Relaxed crystal structures

BeP2N4 (R-3), relaxed in r2SCAN+rVV10:
{"group": "R-3", "cell": {"a": 12.685, "c": 8.339}, "sites": [["Be", "18f", 0.1935, 0.9818, 0.7499], ["P", "18f", 0.196, 0.9864, 0.4172], ["P", "18f", 0.1943, 0.9815, 0.0828], ["N", "18f", 0.2043, 0.1237, 0.7486], ["N", "18f", 0.3376, 0.0009, 0.7493], ["N", "18f", 0.1182, 0.9056, 0.9251], ["N", "18f", 0.122, 0.9105, 0.575]]}

PbP2N4 (Pna21), relaxed in r2SCAN+rVV10:
{"group": "Pna2_1", "cell": {"a": 9.685, "b": 7.8, "c": 4.853}, "sites": [["Pb", "4a", 0.4141, 0.1177, 0.72], ["P", "4a", 0.3692, 0.3625, 0.2255], ["P", "4a", 0.1662, 0.0688, 0.2255], ["N", "4a", 0.0295, 0.1797, 0.1655], ["N", "4a", 0.301, 0.1788, 0.1311], ["N", "4a", 0.1901, 0.0246, 0.5524], ["N", "4a", 0.1705, 0.8884, 0.0498]]}

SnP2N4 (Pna21), relaxed in r2SCAN+rVV10:
{"group": "Pna2_1", "cell": {"a": 9.617, "b": 7.758, "c": 4.781}, "sites": [["Sn", "4a", 0.4076, 0.1152, 0.725], ["P", "4a", 0.3686, 0.3606, 0.2271], ["P", "4a", 0.1679, 0.0647, 0.2261], ["N", "4a", 0.0294, 0.1712, 0.1607], ["N", "4a", 0.3016, 0.1767, 0.1205], ["N", "4a", 0.1967, 0.0248, 0.5592], ["N", "4a", 0.1724, 0.8793, 0.057]]}

GeP2N4 (Pna21), relaxed in r2SCAN+rVV10:
{"group": "Pna2_1", "cell": {"a": 9.543, "b": 7.543, "c": 4.691}, "sites": [["Ge", "4a", 0.3904, 0.1047, 0.735], ["P", "4a", 0.3746, 0.3477, 0.2383], ["P", "4a", 0.1708, 0.0536, 0.2369], ["N", "4a", 0.0364, 0.1698, 0.1674], ["N", "4a", 0.3099, 0.1588, 0.1203], ["N", "4a", 0.2002, 0.0161, 0.5778], ["N", "4a", 0.1689, 0.8595, 0.0742]]}

SnGeP4N8 (Pc), relaxed in r2SCAN+rVV10:
{"group": "Pc", "cell": {"a": 4.73, "b": 7.637, "c": 9.589, "beta": 89.41}, "sites": [["Ge", "2a", 0.733, 0.8691, 0.392], ["Sn", "2a", 0.2442, 0.6517, 0.5929], ["P", "2a", 0.2386, 0.1029, 0.3818], ["P", "2a", 0.7425, 0.3947, 0.6381], ["P", "2a", 0.2388, 0.8112, 0.1777], ["P", "2a", 0.74, 0.6918, 0.8396], ["N", "2a", 0.1817, 0.9275, 0.0434], ["N", "2a", 0.6619, 0.5839, 0.9776], ["N", "2a", 0.1185, 0.9188, 0.3138], ["N", "2a", 0.6369, 0.583, 0.7027], ["N", "2a", 0.5765, 0.7725, 0.21], ["N", "2a", 0.0769, 0.73, 0.8146], ["N", "2a", 0.0751, 0.6227, 0.175], ["N", "2a", 0.5726, 0.8838, 0.8347]]}

PbSnP4N8 (Pc), relaxed in r2SCAN+rVV10:
{"group": "Pc", "cell": {"a": 4.813, "b": 7.76, "c": 9.671, "beta": 90.32}, "sites": [["Pb", "2a", 0.72, 0.8562, 0.414], ["Sn", "2a", 0.211, 0.6279, 0.5929], ["P", "2a", 0.2193, 0.1105, 0.3588], ["P", "2a", 0.7175, 0.3882, 0.6199], ["P", "2a", 0.2195, 0.8171, 0.1572], ["P", "2a", 0.7163, 0.6828, 0.8241], ["N", "2a", 0.1505, 0.924, 0.019], ["N", "2a", 0.6587, 0.5705, 0.9598], ["N", "2a", 0.1211, 0.9272, 0.2908], ["N", "2a", 0.6139, 0.5721, 0.6888], ["N", "2a", 0.5492, 0.7747, 0.1808], ["N", "2a", 0.0476, 0.724, 0.7963], ["N", "2a", 0.0466, 0.6314, 0.1618], ["N", "2a", 0.5451, 0.8643, 0.8205]]}

SnP2N4 (Cmm2), relaxed in r2SCAN+rVV10:
{"group": "Cmm2", "cell": {"a": 11.689, "b": 11.803, "c": 8.203}, "sites": [["Sn", "4d", 0.1456, 0, 0], ["Sn", "4e", 0, 0.1473, 0.2876], ["Sn", "4e", 0, 0.3505, 0.7756], ["P", "4c", 0.25, 0.25, 0.396], ["P", "4c", 0.25, 0.25, 0.893], ["P", "8f", 0.124, 0.378, 0.1446], ["P", "8f", 0.1286, 0.1235, 0.6383], ["N", "4d", 0.1417, 0, 0.7273], ["N", "4d", 0.3572, 0, 0.2198], ["N", "4e", 0, 0.1439, 0.5605], ["N", "4e", 0, 0.3546, 0.0551], ["N", "8f", 0.1357, 0.2166, 0.7892], ["N", "8f", 0.137, 0.278, 0.2808], ["N", "8f", 0.2184, 0.1388, 0.4973], ["N", "8f", 0.219, 0.3641, 0.9957]]}

PbSnP4N8 (R3m), relaxed in r2SCAN+rVV10:
{"group": "R3m", "cell": {"a": 11.864, "c": 14.303}, "sites": [["Sn", "9b", 0.8995, 0.1005, 0.9513], ["Pb", "9b", 0.9023, 0.0977, 0.4534], ["P", "18c", -0.0023, 0.2464, 0.2465], ["P", "18c", -0.0024, 0.2451, 0.7464], ["N", "9b", 0.9055, 0.0945, 0.2341], ["N", "9b", 0.8123, 0.1877, 0.0429], ["N", "18c", 0.2879, 0.2801, 0.8575], ["N", "9b", 0.9073, 0.0927, 0.7337], ["N", "9b", 0.8111, 0.1889, 0.5434], ["N", "18c", 0.2875, 0.283, 0.3569]]}

PbSnP4N8 (Cm), relaxed in r2SCAN+rVV10:
{"group": "Cm", "cell": {"a": 11.738, "b": 11.873, "c": 8.332, "beta": 90.76}, "sites": [["Pb", "2a", 0.144, 0, 0.856], ["Sn", "4b", 0.0066, 0.1541, 0.1506], ["Sn", "2a", 0.6622, 0, 0.3434], ["Pb", "4b", 0.5046, 0.1443, 0.6397], ["P", "4b", 0.2601, 0.2477, 0.255], ["P", "4b", 0.259, 0.2533, 0.7553], ["P", "4b", 0.1377, 0.3754, -0.001], ["P", "4b", 0.884, 0.3788, 0.0055], ["P", "4b", 0.1379, 0.1255, 0.4979], ["P", "4b", 0.8853, 0.122, 0.5036], ["N", "2a", 0.1488, 0, 0.5752], ["N", "4b", 0.2935, 0.1398, 0.8567], ["N", "2a", 0.8705, 0, 0.5766], ["N", "4b", 0.7253, 0.1394, 0.8581], ["N", "4b", 0.0093, 0.1501, 0.42], ["N", "4b", 0.1465, 0.2845, 0.1489], ["N", "4b", 0.8717, 0.2814, 0.1459], ["N", "2a", 0.6552, 0, 0.0834], ["N", "4b", 0.7939, 0.1352, 0.3519], ["N", "2a", 0.3632, 0, 0.0799], ["N", "4b", 0.2278, 0.1416, 0.3594], ["N", "4b", 0.5091, 0.1435, 0.9265], ["N", "4b", 0.6468, 0.2854, 0.6481], ["N", "4b", 0.3679, 0.2832, 0.6421]]}
